Relaxed structures from a DFT study of Cu on In's site in In3AlAs4 (P-43m)

They can include metastable forms and reference structures, such as a clean host or a free molecule. Learned potentials proposed many of the starting structures, and made any amorphous part.

A periodic cell (Al6As24CuIn17, charge -2), relaxed in r2SCAN+rVV10:
48
Lattice="-5.9727 -5.9727 5.9727 -5.9727 5.9727 5.9727 -5.9727 0 -11.9455" pbc="T T T"
As -7.397 -1.42 -10.517
In -8.885 0.047 -8.888
As -7.233 1.558 -7.541
As -10.498 -1.416 -7.394
Al -6.032 0.036 -6.014
In -8.882 2.915 -6.033
Al -11.884 -5.937 -5.929
In -9.033 -3.058 -5.915
Al -11.972 -0.044 -5.919
As -7.438 -1.421 -4.561
As -10.497 1.432 -4.554
As -4.548 1.429 -4.556
As -10.68 -4.414 -4.404
As -13.214 -1.554 -4.418
Cu -11.942 -2.97 -2.988
In -6.005 -2.98 -3.004
In -14.85 -0.064 -3.035
In -2.985 0.016 -2.987
In -11.942 2.977 -2.986
In -9.034 -0.065 -2.938
As -10.674 -1.551 -1.555
As -16.448 -1.418 -1.411
As -4.549 -1.431 -1.432
As -13.387 1.432 -1.419
As -7.41 1.414 -1.441
As -10.517 4.556 -1.427
In -9.033 -2.932 -0.069
Al -11.915 -0.044 -0.052
Al -5.965 0.016 0.017
In -8.961 2.985 -0.01
As -13.389 -1.419 1.421
As -7.41 -1.442 1.415
As -10.522 1.424 1.423
As -4.505 1.431 1.441
As -7.394 4.54 1.434
In -15.002 0.046 2.912
In -11.954 -2.978 2.977
In -5.958 -2.979 2.996
In -8.957 0.001 2.987
In -5.935 2.994 3.006
As -13.41 1.429 4.532
As -7.393 -4.545 4.555
As -10.504 -1.439 4.56
As -7.39 1.423 4.552
In -8.882 -2.933 6.039
Al -11.951 0.016 5.959
In -8.954 2.985 5.981
As -10.503 1.413 7.414

A periodic cell (Al6As24CuIn17, atomic moments summing to 1.2 μB), relaxed in r2SCAN+rVV10:
48
Lattice="-5.9727 -5.9727 5.9727 -5.9727 5.9727 5.9727 -5.9727 0 -11.9455" pbc="T T T"
In -8.862 0.073 -8.964
As -7.248 1.589 -7.494
As -10.464 -1.395 -7.437
Al -11.922 -5.94 -5.979
In -9.004 -3.021 -5.97
Al -5.976 0.05 -5.986
In -8.911 2.957 -5.981
Al -11.913 -0.044 -5.95
As -7.432 -1.416 -4.578
As -13.355 4.553 -4.56
As -10.684 -4.404 -4.474
As -10.505 1.426 -4.537
As -4.552 1.448 -4.523
As -13.203 -1.577 -4.448
Cu -11.895 -2.998 -2.987
In -5.989 -2.976 -3.005
In -14.85 -0.086 -3
In -9.036 -0.087 -2.968
In -2.983 0.003 -2.992
In -11.946 2.991 -2.982
In -6.007 2.99 -2.964
As -10.716 -1.551 -1.499
As -16.46 -1.431 -1.406
As -4.544 -1.432 -1.433
As -13.382 1.427 -1.425
As -7.446 1.385 -1.438
As -10.526 4.561 -1.42
In -9.012 -2.961 -0.029
Al -11.967 -0.024 0.002
Al -5.971 0.002 0.002
In -8.959 2.983 -0.002
As -7.414 -1.43 1.415
As -10.524 1.419 1.421
As -4.527 1.435 1.428
As -7.393 4.532 1.436
As -13.418 -1.398 1.47
In -5.939 -2.978 2.959
In -8.961 0.002 2.992
In -15.02 0.078 2.969
In -5.953 2.978 3.008
As -7.384 -4.531 4.518
As -13.396 1.445 4.541
As -10.506 -1.438 4.565
As -7.388 1.399 4.572
In -8.902 -2.979 5.997
Al -11.949 0.007 5.973
In -8.958 2.98 5.974
As -10.47 1.387 7.414

A periodic cell (Al6As24CuIn17, charge +2, atomic moments summing to 1.2 μB), relaxed in r2SCAN+rVV10:
48
Lattice="-5.9727 -5.9727 5.9727 -5.9727 5.9727 5.9727 -5.9727 0 -11.9455" pbc="T T T"
In -8.863 0.05 -8.98
As -7.211 1.545 -7.5
In -9.035 -2.996 -5.961
Al -11.89 0.001 -5.977
Al -5.965 0.009 -5.968
In -8.874 2.98 -5.99
As -7.44 -1.425 -4.567
As -10.48 1.446 -4.556
As -4.569 1.449 -4.522
As -10.711 -4.427 -4.444
As -13.148 -1.532 -4.449
Cu -11.931 -2.989 -2.986
In -5.987 -2.988 -3.007
In -14.865 -0.059 -2.995
In -9.019 -0.058 -2.977
In -2.988 0.004 -2.99
In -11.941 2.983 -2.988
In -6 2.99 -2.944
As -10.744 -1.529 -1.521
As -16.449 -1.422 -1.403
As -4.552 -1.423 -1.438
As -13.4 1.448 -1.417
As -7.44 1.388 -1.425
As -10.525 4.534 -1.405
In -9.02 -2.993 -0.037
Al -11.996 0.005 0.01
Al -5.967 0 0.003
In -8.939 2.974 0.022
As -7.423 -1.436 1.397
As -10.52 1.414 1.419
As -4.525 1.438 1.436
As -7.388 4.546 1.444
As -13.405 -1.388 1.48
In -5.936 -2.988 2.944
In -8.956 -0.011 2.985
In -15.024 0.052 3.007
In -5.951 2.985 3.006
As -7.373 -4.525 4.522
As -4.511 -1.393 4.498
As -13.389 1.441 4.539
As -10.493 -1.428 4.577
As -7.387 1.409 4.555
In -8.975 2.969 5.945
Al -5.981 -5.967 5.969
In -8.9 -2.995 6.002
Al -11.951 0 5.975
As -10.472 1.385 7.396
As -7.393 4.531 7.38

A periodic cell (Al6As24CuIn17, charge +4), relaxed in r2SCAN+rVV10:
48
Lattice="-5.9727 -5.9727 5.9727 -5.9727 5.9727 5.9727 -5.9727 0 -11.9455" pbc="T T T"
In -8.874 0.056 -9.001
As -7.229 1.557 -7.523
As -10.51 4.542 -7.361
In -9.031 -2.984 -5.962
Al -11.879 -0.034 -5.98
Al -5.946 0.03 -5.98
In -8.872 2.984 -5.975
As -7.439 -1.405 -4.584
As -10.493 1.43 -4.551
As -10.752 -4.408 -4.451
As -4.582 1.489 -4.525
As -13.148 -1.568 -4.441
Cu -11.918 -2.972 -2.968
In -5.972 -2.963 -3.006
In -14.884 -0.082 -2.978
In -8.977 -0.043 -2.963
In -3.005 0.014 -3.007
In -11.948 2.973 -2.983
In -6.015 3.021 -2.942
As -10.777 -1.526 -1.514
As -4.538 -1.406 -1.434
As -13.412 1.442 -1.422
As -7.427 1.393 -1.402
As -10.528 4.542 -1.416
In -8.997 -2.963 -0.03
Al -11.995 0.042 0.024
Al -5.946 0.004 0.008
Al -0.047 -0.007 -0.005
In -8.928 2.998 0.026
As -7.4 -1.419 1.406
As -10.513 1.441 1.415
As -4.532 1.446 1.44
As -13.422 -1.361 1.471
As -7.383 4.567 1.452
In -5.934 -3.013 2.936
In -8.959 -0.006 2.967
In -15.024 0.089 3.029
In -5.972 2.967 3.005
As -7.382 -4.512 4.526
As -4.511 -1.399 4.476
As -13.382 1.465 4.542
As -10.494 -1.403 4.576
As -7.383 1.395 4.581
In -8.986 2.965 5.938
In -8.937 -2.993 5.983
Al -11.953 0.015 5.973
As -10.461 1.368 7.396
As -7.399 4.518 7.392

A periodic cell (Al6As24CuIn17, charge -1, atomic moments summing to 0.6 μB), relaxed in r2SCAN+rVV10:
48
Lattice="-5.9727 -5.9727 5.9727 -5.9727 5.9727 5.9727 -5.9727 0 -11.9455" pbc="T T T"
In -8.846 0.044 -8.929
As -7.194 1.529 -7.507
Al -11.928 -0.009 -5.964
Al -6.002 0.003 -5.98
In -8.85 2.94 -6.023
In -9.051 -3.032 -5.933
As -7.446 -1.437 -4.554
As -10.478 1.446 -4.569
As -13.161 -1.52 -4.451
As -4.552 1.423 -4.536
As -10.703 -4.44 -4.439
Cu -11.947 -2.983 -2.993
In -6.002 -2.991 -3
In -14.829 -0.064 -3.028
In -9.047 -0.068 -2.96
In -2.977 0.004 -2.99
In -11.937 2.976 -2.989
In -5.981 2.987 -2.973
As -10.718 -1.524 -1.529
As -16.425 -1.434 -1.427
As -4.547 -1.435 -1.439
As -13.398 1.446 -1.412
As -7.423 1.391 -1.441
As -10.515 4.534 -1.414
In -9.05 -2.959 -0.068
Al -17.864 0.006 0.004
Al -11.951 -0.011 -0.015
Al -5.96 0.005 0.007
In -8.946 2.974 -0.001
As -7.42 -1.448 1.395
As -10.516 1.421 1.427
As -4.49 1.427 1.432
As -7.383 4.533 1.433
As -13.39 -1.406 1.454
In -15.025 0.043 2.943
In -5.946 -2.983 2.966
In -8.951 -0.01 2.983
In -5.923 2.984 2.993
As -7.373 -4.549 4.531
As -4.512 -1.401 4.513
As -13.411 1.426 4.533
As -7.385 1.423 4.535
As -10.485 -1.445 4.57
In -8.853 -2.959 6.029
Al -11.946 0.004 5.961
In -8.956 2.975 5.963
As -10.483 1.396 7.403
As -7.383 4.533 7.378

A periodic cell (Al6As24CuIn17, charge +1, atomic moments summing to 0.6 μB), relaxed in r2SCAN+rVV10:
48
Lattice="-5.9727 -5.9727 5.9727 -5.9727 5.9727 5.9727 -5.9727 0 -11.9455" pbc="T T T"
In -8.847 0.063 -8.983
As -7.211 1.564 -7.503
In -9.04 -2.997 -5.973
Al -11.892 -0.005 -5.975
Al -5.968 0.028 -5.973
In -8.874 2.97 -5.996
As -7.449 -1.416 -4.573
As -10.489 1.449 -4.555
As -10.728 -4.426 -4.48
As -13.159 -1.543 -4.454
As -4.567 1.452 -4.524
Cu -11.866 -2.991 -2.989
In -5.997 -2.976 -3.004
In -14.842 -0.074 -3.001
In -9.042 -0.065 -2.978
In -2.988 0.009 -2.999
In -11.95 2.99 -2.987
In -6.007 2.997 -2.953
As -10.772 -1.506 -1.503
As -16.442 -1.435 -1.415
As -4.552 -1.423 -1.441
As -7.447 1.387 -1.433
As -13.406 1.45 -1.416
As -10.531 4.549 -1.414
In -9.032 -2.967 -0.039
Al -11.995 0.022 0.024
Al -5.971 0.001 -0.001
In -8.948 2.981 0.006
As -7.43 -1.422 1.401
As -10.523 1.431 1.428
As -4.521 1.439 1.426
As -7.39 4.542 1.435
As -13.413 -1.386 1.48
In -5.946 -2.977 2.938
In -8.965 0.002 2.993
In -15.039 0.065 2.978
In -5.951 2.98 2.997
As -7.375 -4.535 4.508
As -4.504 -1.381 4.488
As -13.408 1.45 4.534
As -10.495 -1.439 4.578
As -7.392 1.409 4.561
In -8.878 -2.994 6
Al -11.952 0.007 5.97
In -8.974 2.976 5.958
As -10.472 1.386 7.406
As -7.387 4.539 7.367
Al -11.931 0.005 11.914

A periodic cell (Al6As24CuIn17, charge +1, atomic moments summing to 1.8 μB), relaxed in r2SCAN+rVV10:
48
Lattice="-5.9727 -5.9727 5.9727 -5.9727 5.9727 5.9727 -5.9727 0 -11.9455" pbc="T T T"
In -8.889 0.051 -8.972
As -7.254 1.555 -7.514
As -10.483 -1.404 -7.43
Al -11.955 -5.939 -5.951
In -9.006 -3 -5.954
Al -11.91 -0.027 -5.952
Al -5.965 0.033 -5.993
In -8.907 2.977 -5.995
As -7.418 -1.416 -4.571
As -10.491 1.432 -4.547
As -4.558 1.451 -4.528
As -10.67 -4.412 -4.427
As -13.204 -1.556 -4.441
Cu -11.943 -2.982 -2.984
In -14.88 -0.059 -2.996
In -9.004 -0.058 -2.975
In -2.986 0.003 -2.988
In -11.941 2.987 -2.988
In -5.998 2.989 -2.958
As -10.686 -1.553 -1.53
As -16.471 -1.411 -1.397
As -4.547 -1.428 -1.438
As -13.391 1.435 -1.425
As -7.435 1.396 -1.428
As -10.519 4.543 -1.417
In -8.999 -2.984 -0.035
Al -11.975 -0.024 -0.019
Al -5.969 0.004 0.001
In -8.951 2.981 0.013
As -7.414 -1.435 1.404
As -10.519 1.404 1.41
As -4.536 1.437 1.435
As -7.393 4.542 1.443
As -13.405 -1.401 1.46
In -5.939 -2.987 2.956
In -8.956 -0.009 2.984
In -14.998 0.055 2.998
In -11.951 2.987 2.96
In -5.96 2.986 3.014
As -7.385 -4.522 4.527
As -13.377 1.438 4.539
As -10.501 -1.431 4.567
As -7.388 1.4 4.563
In -8.917 -2.983 6.004
Al -11.948 0.002 5.976
In -8.962 2.976 5.954
As -10.476 1.393 7.399
As -7.397 4.538 7.39

A periodic cell (Al6As24CuIn17, charge +3, atomic moments summing to 0.6 μB), relaxed in r2SCAN+rVV10:
48
Lattice="-5.9727 -5.9727 5.9727 -5.9727 5.9727 5.9727 -5.9727 0 -11.9455" pbc="T T T"
In -8.864 0.049 -9.002
As -7.216 1.548 -7.509
In -9.034 -2.991 -5.963
Al -11.894 -0.008 -5.978
Al -5.936 0.014 -5.974
In -8.876 2.977 -5.989
As -7.431 -1.42 -4.575
As -10.492 1.432 -4.544
As -4.567 1.466 -4.523
As -10.725 -4.433 -4.429
As -13.159 -1.551 -4.44
Cu -11.926 -2.986 -2.987
In -5.978 -2.982 -3.003
In -14.878 -0.064 -3
In -8.997 -0.061 -2.98
In -2.983 0.008 -2.994
In -11.946 2.974 -2.976
In -6.008 2.992 -2.946
As -10.773 -1.534 -1.518
As -16.452 -1.431 -1.399
As -4.544 -1.415 -1.44
As -13.415 1.439 -1.413
As -7.439 1.38 -1.418
As -10.522 4.531 -1.411
In -8.998 -2.979 -0.029
Al -12.004 0.008 0.019
Al -5.959 0 0.002
Al -0.006 -0.002 -0.009
In -8.927 2.971 0.029
As -7.42 -1.415 1.4
As -10.527 1.42 1.415
As -4.53 1.438 1.436
As -7.384 4.555 1.442
As -13.413 -1.394 1.483
In -5.936 -2.986 2.93
In -8.963 -0.008 2.988
In -15.008 0.056 3.013
In -5.957 2.981 3.005
As -7.362 -4.518 4.525
As -4.51 -1.392 4.5
As -13.388 1.45 4.54
As -10.5 -1.429 4.576
As -7.387 1.404 4.561
In -8.975 2.969 5.938
In -8.912 -3.001 5.993
Al -11.951 0.006 5.972
As -10.47 1.384 7.391
As -7.389 4.522 7.381

A periodic cell (Al12As48CuIn35, charge -2), relaxed in r2SCAN+rVV10:
96
Lattice="5.9727 11.9455 5.9727 5.9727 5.9727 -11.9455 -5.9727 11.9455 -5.9727" pbc="T T T"
As 1.269 19.47 -16.375
In 2.914 17.989 -14.997
In 2.98 11.955 -14.918
In -0.002 14.948 -14.933
As 4.558 13.359 -13.355
As 1.431 16.507 -13.383
As 4.511 19.347 -13.371
As 4.53 25.3 -13.378
In 2.973 14.928 -11.961
Al -0.045 17.949 -11.992
Al 5.949 17.918 -11.955
In 2.907 20.967 -12.023
In 3.066 9.021 -11.872
Al 0.01 11.942 -11.945
Al 5.937 11.886 -11.892
Al 5.965 23.888 -11.938
As 1.439 13.361 -10.51
As -1.426 16.493 -10.519
As 4.534 16.485 -10.512
As 7.386 19.344 -10.522
As 1.421 19.351 -10.546
As 4.524 22.45 -10.533
As 4.71 10.389 -10.381
Cu 5.971 8.945 -8.961
In 0.033 8.957 -8.955
In 3.063 11.882 -9.022
In -0.005 14.917 -8.958
In 5.97 14.912 -8.956
In 2.973 17.937 -8.971
In 5.969 20.916 -8.956
In 2.991 23.901 -8.97
In 3.061 6.046 -8.899
In -2.977 11.948 -8.949
In 8.88 11.881 -8.896
In 8.965 17.941 -8.943
As 4.707 7.518 -7.521
As 7.231 10.391 -7.542
As 1.474 10.512 -7.408
As -1.425 13.371 -7.378
As 4.546 13.356 -7.395
As 1.425 16.493 -7.405
As 7.403 16.488 -7.405
As 4.552 19.341 -7.395
As 10.524 19.346 -7.374
As 7.416 22.449 -7.386
As 1.43 22.463 -7.412
As 4.548 25.32 -7.398
In 2.984 2.992 -5.973
Al 0.007 5.957 -5.962
In 3.062 8.884 -6.04
In -2.975 8.966 -5.973
Al 0.018 11.915 -5.986
Al 6.013 11.886 -6.02
In 2.991 14.921 -5.983
In 8.972 14.931 -5.962
Al -0.023 17.894 -5.962
Al 5.994 17.922 -5.958
In 2.987 20.903 -5.972
Al -5.924 11.98 -5.923
In -3.056 14.858 -5.911
As 1.435 7.41 -4.561
As 4.535 10.517 -4.561
As 7.39 13.365 -4.565
As 1.412 19.346 -4.551
As -1.436 10.535 -4.533
As 1.415 13.38 -4.548
As -1.473 16.488 -4.541
As 4.541 16.495 -4.543
As 10.512 16.509 -4.543
As 7.433 19.351 -4.547
As 4.548 22.459 -4.541
In 0.001 2.983 -2.962
In 2.973 5.963 -2.986
In -0.008 8.95 -2.991
In 5.969 8.954 -3.007
In 2.988 11.942 -3
In -0.036 14.928 -2.987
In 5.988 14.933 -2.99
In 2.985 17.929 -2.983
In -0.011 20.899 -2.971
As 1.434 4.543 -1.413
As 4.547 7.401 -1.43
As 1.424 10.522 -1.434
As 4.549 13.374 -1.429
As 1.422 16.491 -1.435
As 7.414 16.507 -1.443
As 4.558 19.343 -1.424
As 1.427 22.468 -1.426
In 2.976 8.949 0.005
Al 5.974 11.936 0.003
In 2.981 14.929 0
As 1.426 7.389 1.425
As 4.535 10.52 1.434
As 7.398 13.373 1.428
As 4.534 16.486 1.439
As 1.428 19.353 1.423

A periodic cell (Al12As48CuIn35, atomic moments summing to 1.3 μB), relaxed in r2SCAN+rVV10:
96
Lattice="5.9727 11.9455 5.9727 5.9727 5.9727 -11.9455 -5.9727 11.9455 -5.9727" pbc="T T T"
As 1.277 19.463 -16.366
In 2.921 17.982 -14.966
In 0.004 14.939 -14.933
As 1.439 16.494 -13.378
As 4.521 19.342 -13.369
As 4.506 25.284 -13.383
In 2.983 14.926 -11.953
Al 0.002 17.934 -11.961
In 2.93 20.939 -11.989
Al 5.979 6.012 -11.912
In 3.044 9.017 -11.904
Al 0.01 11.944 -11.945
Al 5.93 11.912 -11.922
Al 5.955 17.915 -11.947
Al 5.959 23.882 -11.948
As 1.44 13.361 -10.504
As 7.381 13.366 -10.524
As -1.428 16.5 -10.519
As 4.531 16.489 -10.508
As 1.434 19.348 -10.516
As 4.526 22.455 -10.525
As 4.698 10.404 -10.408
In 0.016 8.962 -8.959
Cu 5.956 8.96 -8.969
In 3.049 11.897 -9.006
In -0.008 14.927 -8.951
In 5.965 14.923 -8.957
In 8.95 17.938 -8.959
In 0 20.899 -8.959
In 5.971 20.909 -8.956
In 2.988 23.903 -8.964
In 3.065 6.057 -8.944
In 8.866 11.882 -8.939
In 2.981 17.928 -8.949
As 4.733 7.508 -7.491
As 7.247 10.369 -7.51
As 1.456 10.522 -7.415
As -1.459 13.378 -7.374
As 4.545 13.359 -7.4
As 1.423 16.489 -7.393
As 7.402 16.494 -7.406
As 4.552 19.348 -7.388
As 10.515 19.358 -7.393
As 1.432 22.466 -7.407
As 7.416 22.465 -7.398
As 4.552 25.323 -7.398
In 2.992 2.996 -5.978
Al 0.013 5.97 -5.98
In 3.052 8.941 -6.034
In -2.985 8.969 -5.982
Al 0 11.938 -5.98
Al 5.974 11.891 -6.005
In 2.984 14.924 -5.973
In 8.954 14.929 -5.974
Al -0.018 17.91 -5.96
Al 5.988 17.923 -5.963
In 2.986 20.907 -5.968
In -3.058 14.918 -5.923
As 1.452 7.415 -4.578
As 7.391 13.356 -4.571
As 7.43 19.364 -4.551
As -1.451 10.54 -4.541
As 4.536 10.514 -4.538
As 1.415 13.376 -4.545
As -1.461 16.488 -4.535
As 4.545 16.494 -4.545
As 10.516 16.495 -4.546
As 1.415 19.352 -4.542
As 4.545 22.467 -4.54
In -0.001 2.987 -2.986
In -2.992 5.988 -2.993
In 2.981 5.978 -2.988
In -0.001 8.971 -3.005
In 2.984 11.958 -2.985
In -0.027 14.928 -2.981
In 5.992 14.943 -2.994
In 2.981 17.927 -2.984
In -0.03 20.899 -2.975
In 2.98 23.896 -2.989
As 7.442 16.525 -1.454
As 1.418 4.553 -1.429
As -1.419 7.402 -1.435
As 4.54 7.4 -1.421
As 1.424 10.523 -1.432
As 4.559 13.382 -1.429
As 1.421 16.491 -1.438
As 4.553 19.347 -1.433
As 1.413 22.477 -1.423
In 2.974 8.953 0.003
Al 5.976 11.938 0
In 2.987 14.938 -0.005
As 4.53 10.523 1.431
As 1.417 13.381 1.416
As 7.398 13.38 1.417
As 4.544 16.5 1.425
As 1.419 19.355 1.41

A periodic cell (Al12As48CuIn35, charge -1, atomic moments summing to 0.7 μB), relaxed in r2SCAN+rVV10:
96
Lattice="5.9727 11.9455 5.9727 5.9727 5.9727 -11.9455 -5.9727 11.9455 -5.9727" pbc="T T T"
As 1.237 19.43 -16.386
In 2.91 17.982 -14.978
In 2.983 11.958 -14.928
In 0.003 14.936 -14.934
As 1.439 16.489 -13.379
As 4.501 19.353 -13.373
As 4.508 25.285 -13.38
In 2.985 14.924 -11.952
Al 0.002 17.927 -11.963
Al 5.941 17.926 -11.953
In 2.904 20.961 -12.007
In 3.073 9.019 -11.89
Al 0.02 11.937 -11.939
Al 5.938 11.917 -11.914
In -2.976 14.932 -11.949
Al 5.958 23.882 -11.943
As 1.449 13.356 -10.499
As 7.387 13.376 -10.522
As -1.422 16.492 -10.515
As 4.531 16.492 -10.508
As 1.434 19.349 -10.522
As 7.382 19.356 -10.529
As 4.52 22.451 -10.531
As 4.714 10.407 -10.403
In 0.038 8.958 -8.954
Cu 5.972 8.951 -8.966
In -2.983 11.943 -8.954
In 3.077 11.898 -9.001
In 5.968 14.928 -8.951
In 8.952 17.944 -8.958
In 5.968 20.919 -8.954
In 2.996 23.901 -8.964
In 3.081 6.046 -8.93
In 8.855 11.886 -8.913
In -0.005 14.915 -8.943
In 2.984 17.936 -8.947
As 4.744 7.492 -7.503
As 7.214 10.402 -7.505
As 1.471 10.525 -7.412
As -1.458 13.379 -7.362
As 4.55 13.372 -7.385
As 1.421 16.495 -7.394
As 7.408 16.495 -7.404
As 4.56 19.348 -7.383
As 10.516 19.345 -7.392
As 1.436 22.464 -7.407
As 7.425 22.455 -7.391
As 4.56 25.314 -7.394
Al 0.023 5.97 -5.971
In 3.087 8.94 -6.049
In -2.977 8.959 -5.977
Al 0.011 11.934 -5.981
Al 6.007 11.918 -5.993
Al -5.955 11.951 -5.957
In 2.992 14.936 -5.971
In 8.963 14.926 -5.968
Al -0.03 17.9 -5.958
Al 6.005 17.928 -5.953
In 2.989 20.904 -5.963
In -3.08 14.898 -5.902
As 1.466 7.427 -4.582
As 10.514 16.489 -4.55
As -1.447 10.544 -4.542
As 4.545 10.533 -4.541
As 1.415 13.389 -4.546
As 7.397 13.377 -4.547
As -1.483 16.489 -4.529
As 4.55 16.506 -4.537
As 1.411 19.345 -4.548
As 7.447 19.364 -4.546
As 4.555 22.46 -4.535
In -0.001 2.983 -2.976
In 2.983 5.975 -2.989
In 0.004 8.973 -3.009
In 5.972 8.956 -2.995
In 2.986 11.964 -2.989
In -0.039 14.93 -2.982
In 5.998 14.952 -2.981
In 2.985 17.931 -2.979
In -0.031 20.886 -2.978
As 1.421 4.554 -1.425
As -1.411 7.402 -1.434
As 4.54 7.405 -1.423
As 1.42 10.536 -1.434
As 4.56 13.386 -1.424
As 1.419 16.492 -1.438
As 7.446 16.525 -1.443
As 4.564 19.347 -1.426
As 1.421 22.453 -1.436
In 2.972 8.963 0.002
Al 5.978 11.938 0.003
In 2.983 14.938 -0.002
As 4.532 10.525 1.431
As 7.404 13.376 1.424
As 4.547 16.498 1.43
As 1.423 19.348 1.414

A periodic cell (Al6As24CuIn17, charge +1, net moment 3 μB), relaxed in HSE06:
48
Lattice="-5.9727 -5.9727 5.9727 -5.9727 5.9727 5.9727 -5.9727 0 -11.9455" pbc="T T T"
In -8.896 0.047 -8.983
As -7.272 1.54 -7.497
As -10.482 -1.404 -7.432
In -8.999 -2.989 -5.959
Al -11.904 -0.018 -5.957
Al -5.953 0.03 -5.987
In -8.914 2.987 -5.989
As -7.417 -1.415 -4.569
As -13.213 -1.547 -4.451
As -10.489 1.435 -4.544
As -4.553 1.455 -4.524
As -10.653 -4.424 -4.444
Cu -11.944 -2.989 -2.982
In -14.885 -0.052 -2.989
In -8.998 -0.051 -2.982
In -2.985 0.002 -2.988
In -11.941 2.989 -2.987
In -5.997 2.99 -2.957
As -10.674 -1.542 -1.52
As -16.472 -1.41 -1.4
As -4.542 -1.433 -1.441
As -13.394 1.439 -1.428
As -7.435 1.398 -1.431
As -10.517 4.539 -1.418
In -8.992 -2.994 -0.034
Al -11.982 -0.015 -0.014
Al -5.97 -0.001 -0.004
In -8.951 2.979 0.011
As -7.417 -1.438 1.405
As -10.515 1.406 1.413
As -4.543 1.436 1.435
As -7.397 4.537 1.445
As -13.407 -1.399 1.461
In -5.941 -2.987 2.954
In -8.956 -0.012 2.985
In -14.992 0.051 3.009
In -11.949 2.988 2.96
In -5.962 2.988 3.012
As -7.39 -4.517 4.523
As -13.37 1.437 4.538
As -10.498 -1.435 4.567
As -7.392 1.403 4.559
Al -5.994 -5.942 5.989
In -8.924 -2.993 6.002
Al -11.946 -0.001 5.98
In -8.961 2.975 5.956
As -10.476 1.395 7.402
As -7.399 4.535 7.391

A periodic cell (Al6As24CuIn17, net moment 2 μB), relaxed in HSE06:
48
Lattice="-5.9727 -5.9727 5.9727 -5.9727 5.9727 5.9727 -5.9727 0 -11.9455" pbc="T T T"
In -8.865 0.075 -8.971
As -7.261 1.582 -7.472
As -10.457 -1.396 -7.439
Al -11.925 -5.946 -5.985
In -8.998 -3.018 -5.973
Al -11.907 -0.036 -5.959
Al -5.968 0.045 -5.979
In -8.918 2.968 -5.973
As -7.434 -1.418 -4.572
As -10.681 -4.408 -4.495
As -13.214 -1.569 -4.467
As -10.503 1.427 -4.535
As -4.548 1.45 -4.519
Cu -11.892 -3 -2.986
In -5.99 -2.976 -3.001
In -14.85 -0.082 -2.993
In -9.038 -0.086 -2.968
In -2.983 0.001 -2.991
In -11.945 2.994 -2.983
In -6.008 2.99 -2.964
As -10.711 -1.546 -1.48
As -16.461 -1.436 -1.415
As -4.54 -1.435 -1.434
As -13.378 1.428 -1.428
As -7.447 1.386 -1.439
As -10.523 4.56 -1.424
In -9.008 -2.963 -0.025
Al -11.966 -0.015 0.012
Al -5.972 -0.001 0
In -8.96 2.983 -0.004
As -7.412 -1.433 1.419
As -10.518 1.425 1.43
As -4.527 1.435 1.425
As -7.397 4.53 1.437
As -13.418 -1.397 1.473
In -5.936 -2.978 2.962
In -8.961 -0.005 2.992
In -15.022 0.082 2.968
In -5.955 2.976 3.002
As -7.384 -4.532 4.513
As -13.398 1.446 4.54
As -10.507 -1.441 4.564
As -7.393 1.403 4.566
In -8.906 -2.987 5.989
Al -11.95 0.007 5.973
In -8.959 2.978 5.977
As -10.469 1.386 7.418
As -7.384 4.551 7.385

A periodic cell (Al6As24CuIn17, charge -1, net moment 1 μB), relaxed in HSE06:
48
Lattice="-5.9727 -5.9727 5.9727 -5.9727 5.9727 5.9727 -5.9727 0 -11.9455" pbc="T T T"
In -8.85 0.043 -8.928
As -7.201 1.515 -7.491
As -10.483 -1.406 -7.431
Al -11.928 0 -5.974
Al -6.002 -0.006 -5.97
In -8.854 2.94 -6.02
In -9.048 -3.034 -5.935
As -10.479 1.445 -4.565
As -10.697 -4.457 -4.455
As -13.166 -1.507 -4.465
As -7.453 -1.443 -4.545
As -4.549 1.426 -4.537
Cu -11.946 -2.987 -2.993
In -6.003 -2.99 -2.993
In -14.83 -0.06 -3.03
In -9.047 -0.065 -2.957
In -2.976 0.006 -2.99
In -11.936 2.977 -2.989
In -5.981 2.987 -2.973
As -10.715 -1.513 -1.515
As -16.42 -1.441 -1.436
As -4.541 -1.437 -1.441
As -13.397 1.446 -1.416
As -7.422 1.394 -1.441
As -10.513 4.536 -1.417
In -9.048 -2.957 -0.064
Al -17.866 -0.004 -0.006
Al -11.952 -0.002 -0.006
Al -5.957 0.005 0.006
In -8.948 2.973 -0.003
As -7.417 -1.449 1.397
As -10.513 1.428 1.437
As -4.485 1.429 1.429
As -7.388 4.532 1.433
As -13.39 -1.41 1.454
In -15.021 0.042 2.942
In -5.946 -2.982 2.966
In -8.952 -0.014 2.982
In -5.924 2.984 2.986
As -7.375 -4.546 4.531
As -13.416 1.427 4.534
As -7.39 1.43 4.526
As -10.488 -1.446 4.568
In -8.854 -2.955 6.024
Al -11.947 0.006 5.962
In -8.955 2.975 5.965
As -10.483 1.399 7.405
As -7.385 4.534 7.382

A periodic cell (Al6As24CuIn17, charge -2), relaxed in HSE06:
48
Lattice="-5.9727 -5.9727 5.9727 -5.9727 5.9727 5.9727 -5.9727 0 -11.9455" pbc="T T T"
As -7.398 -1.418 -10.515
In -8.889 0.042 -8.885
As -7.246 1.546 -7.529
As -10.501 -1.42 -7.393
Al -6.035 0.03 -6.008
In -8.885 2.913 -6.028
Al -11.881 -5.943 -5.935
In -9.028 -3.059 -5.921
Al -11.977 -0.039 -5.923
As -7.441 -1.429 -4.552
As -10.5 1.432 -4.55
As -4.546 1.43 -4.557
As -10.666 -4.427 -4.418
As -13.226 -1.546 -4.428
Cu -11.94 -2.974 -2.988
In -6.004 -2.981 -2.998
In -14.853 -0.061 -3.037
In -2.985 0.018 -2.987
In -11.943 2.978 -2.986
In -9.033 -0.061 -2.938
As -10.66 -1.543 -1.544
As -16.444 -1.427 -1.419
As -4.545 -1.43 -1.432
As -13.386 1.43 -1.422
As -7.41 1.418 -1.442
As -10.516 4.557 -1.43
In -9.028 -2.93 -0.064
Al -11.91 -0.039 -0.047
Al -5.965 0.019 0.017
In -8.962 2.986 -0.011
As -13.387 -1.422 1.42
As -7.408 -1.441 1.42
As -10.519 1.43 1.43
As -4.5 1.431 1.441
As -7.397 4.54 1.434
In -14.997 0.042 2.911
In -11.954 -2.98 2.974
In -5.96 -2.98 2.999
In -8.957 0 2.987
In -5.935 2.993 2.999
As -13.414 1.43 4.532
As -7.393 1.43 4.543
As -7.396 -4.544 4.557
As -10.508 -1.439 4.554
In -8.887 -2.929 6.034
Al -11.951 0.018 5.96
In -8.953 2.986 5.981
As -10.503 1.419 7.416
